Relaxed structures: Fm-3m Ar(100) on I4/mmm KrF2(101)

7 cells of Ar(100) on 6 of KrF2(101), with [01-3] along [010]; the film is strained by +0.9% and −3.0% in the plane and +1.9% along its normal. The learned potential PET-MAD placed the film on the substrate, for up to three pairs of terminations. DFT then relaxed up to 6 Å on each side of the interface, with the rest of the substrate held and the rest of the film rigid, and the same atoms of each slab alone.

The interface (Ar49F72Kr36), relaxed in r2SCAN+rVV10:
157
Lattice="-8.028 0 0 -2.007 -11.4355 0 0 0 53.76" pbc="T T F"
F -8.045 -9.389 6.983
F -4.031 -9.389 6.983
F -6.038 -5.577 6.983
F -2.024 -5.577 6.983
F -8.045 -1.765 6.983
F -4.031 -1.765 6.983
Kr -8.045 -10.925 8.107
Kr -4.031 -10.925 8.107
Kr -6.038 -7.114 8.107
Kr -2.024 -7.114 8.107
Kr -8.045 -3.302 8.107
Kr -4.031 -3.302 8.107
F -6.034 -8.661 9.225
F -2.02 -8.661 9.225
F -8.041 -4.849 9.225
F -4.027 -4.849 9.225
F -6.034 -1.038 9.225
F -2.02 -1.038 9.225
F -6.029 -10.858 10.768
F -2.015 -10.858 10.768
F -8.036 -7.046 10.768
F -4.022 -7.046 10.768
F -6.029 -3.234 10.768
F -2.015 -3.234 10.768
Kr -8.034 -8.569 11.914
Kr -4.02 -8.569 11.914
Kr -6.027 -4.757 11.914
Kr -2.013 -4.757 11.914
Kr -8.034 -0.945 11.914
Kr -4.02 -0.945 11.914
F -8.028 -10.084 13.068
F -4.014 -10.084 13.068
F -6.021 -6.272 13.068
F -2.007 -6.272 13.068
F -8.028 -2.46 13.068
F -4.014 -2.46 13.068
F -6.021 -8.522 14.462
F -2.007 -8.522 14.462
F -8.028 -4.71 14.462
F -4.014 -4.71 14.462
F -6.021 -0.899 14.462
F -2.007 -0.899 14.462
Kr -6.021 -10.152 15.471
Kr -2.007 -10.152 15.471
Kr -8.028 -6.34 15.471
Kr -4.014 -6.34 15.471
Kr -6.021 -2.529 15.471
Kr -2.007 -2.529 15.471
F -8.028 -7.97 16.481
F -4.014 -7.97 16.481
F -6.021 -4.158 16.481
F -2.007 -4.158 16.481
F -8.028 -0.346 16.481
F -4.014 -0.346 16.481
F -8.028 -10.221 17.875
F -4.014 -10.221 17.875
F -6.021 -6.409 17.875
F -2.007 -6.409 17.875
F -8.028 -2.597 17.875
F -4.014 -2.597 17.875
Kr -6.021 -8.039 18.884
Kr -2.007 -8.039 18.884
Kr -8.028 -4.227 18.884
Kr -4.014 -4.227 18.884
Kr -6.021 -0.415 18.884
Kr -2.007 -0.415 18.884
F -6.021 -9.668 19.893
F -2.007 -9.668 19.893
F -8.028 -5.857 19.893
F -4.014 -5.857 19.893
F -6.021 -2.045 19.893
F -2.007 -2.045 19.893
F -8.028 -8.107 21.287
F -4.014 -8.107 21.287
F -6.021 -4.295 21.287
F -2.007 -4.295 21.287
F -8.028 -0.484 21.287
F -4.014 -0.484 21.287
Kr -8.037 -9.674 22.368
Kr -4.011 -9.674 22.369
Kr -6.024 -5.863 22.368
Kr -2.013 -5.859 22.372
Kr -8.03 -2.054 22.369
Kr -4.02 -2.05 22.369
F -8.046 -11.247 23.44
F -4.009 -11.242 23.447
F -6.027 -7.435 23.443
F -8.031 -3.622 23.444
F -4.025 -3.622 23.446
F -2.017 -7.427 23.451
F -4.033 -5.785 24.931
F -2.028 -1.978 24.943
F -6.051 -9.612 24.959
F -2.014 -9.591 24.952
F -8.015 -5.8 24.955
F -6.03 -1.986 24.953
Kr -6.053 -11.195 26.021
Kr -2.021 -11.19 25.991
Kr -8.03 -7.387 26.012
Kr -4.032 -7.375 25.981
Kr -6.03 -3.566 26.023
Kr -2.038 -3.578 25.978
F -4.036 -8.956 27.031
F -2.049 -5.163 27.02
F -8.054 -1.342 27.03
F -8.033 -8.956 27.077
F -6.032 -5.134 27.091
F -4.044 -1.332 27.085
Ar -3.858 -3.63 29.743
Ar -5.63 -6.994 29.756
Ar -2.082 -0.302 29.757
Ar -7.334 -10.284 29.922
Ar -2.356 -8.443 29.908
Ar -8.7 -5.242 30.029
Ar -7.018 -2.066 30.063
Ar -9.775 -10.967 32.715
Ar -4.895 -9.341 32.668
Ar -8.041 -7.714 32.711
Ar -3.179 -6.074 32.69
Ar -6.314 -4.457 32.732
Ar -1.466 -2.801 32.719
Ar -4.601 -1.176 32.718
Ar -7.336 -10.16 35.369
Ar -2.462 -8.527 35.369
Ar -5.616 -6.893 35.369
Ar -8.769 -5.259 35.369
Ar -3.895 -3.626 35.369
Ar -7.049 -1.992 35.369
Ar -2.175 -0.358 35.369
Ar -9.773 -10.977 38.007
Ar -4.899 -9.343 38.007
Ar -8.053 -7.71 38.007
Ar -3.179 -6.076 38.007
Ar -6.332 -4.442 38.007
Ar -1.458 -2.809 38.007
Ar -4.612 -1.175 38.007
Ar -7.336 -10.16 40.645
Ar -2.462 -8.527 40.645
Ar -5.616 -6.893 40.645
Ar -8.769 -5.259 40.645
Ar -3.895 -3.626 40.645
Ar -7.049 -1.992 40.645
Ar -2.175 -0.358 40.645
Ar -9.786 -10.984 43.467
Ar -4.912 -9.35 43.467
Ar -8.066 -7.716 43.467
Ar -3.192 -6.083 43.467
Ar -6.346 -4.449 43.467
Ar -1.472 -2.816 43.467
Ar -4.626 -1.182 43.467
Ar -7.365 -10.173 46.237
Ar -2.491 -8.539 46.237
Ar -5.645 -6.906 46.237
Ar -8.798 -5.272 46.237
Ar -3.924 -3.638 46.237
Ar -7.078 -2.005 46.237
Ar -2.204 -0.371 46.237

The strained slab of Fm-3m Ar(100) alone (Ar49), relaxed in r2SCAN+rVV10:
49
Lattice="-8.028 0 0 -2.007 -11.4355 0 0 0 30.24" pbc="T T F"
Ar -7.325 -10.105 6.927
Ar -2.456 -8.469 6.929
Ar -5.609 -6.836 6.928
Ar -8.773 -5.203 6.921
Ar -3.892 -3.572 6.926
Ar -7.046 -1.939 6.924
Ar -2.172 -0.307 6.928
Ar -9.762 -10.91 9.696
Ar -4.875 -9.283 9.695
Ar -8.031 -7.652 9.702
Ar -3.164 -6.014 9.696
Ar -6.31 -4.382 9.702
Ar -1.436 -2.752 9.697
Ar -4.595 -1.116 9.701
Ar -7.283 -10.083 12.452
Ar -2.409 -8.45 12.452
Ar -5.563 -6.816 12.452
Ar -8.716 -5.182 12.452
Ar -3.842 -3.549 12.452
Ar -6.996 -1.915 12.452
Ar -2.122 -0.281 12.452
Ar -9.72 -10.9 15.09
Ar -4.846 -9.266 15.09
Ar -8 -7.633 15.09
Ar -3.126 -5.999 15.09
Ar -6.28 -4.365 15.09
Ar -1.405 -2.732 15.09
Ar -4.559 -1.098 15.09
Ar -7.283 -10.083 17.727
Ar -2.409 -8.45 17.727
Ar -5.563 -6.816 17.727
Ar -8.716 -5.182 17.727
Ar -3.842 -3.549 17.727
Ar -6.996 -1.915 17.727
Ar -2.122 -0.281 17.727
Ar -9.733 -10.907 20.55
Ar -4.859 -9.273 20.55
Ar -8.013 -7.64 20.55
Ar -3.139 -6.006 20.55
Ar -6.293 -4.372 20.55
Ar -1.419 -2.739 20.55
Ar -4.573 -1.105 20.55
Ar -7.312 -10.096 23.319
Ar -2.438 -8.463 23.319
Ar -5.592 -6.829 23.319
Ar -8.745 -5.195 23.319
Ar -3.871 -3.562 23.319
Ar -7.025 -1.928 23.319
Ar -2.151 -0.294 23.319
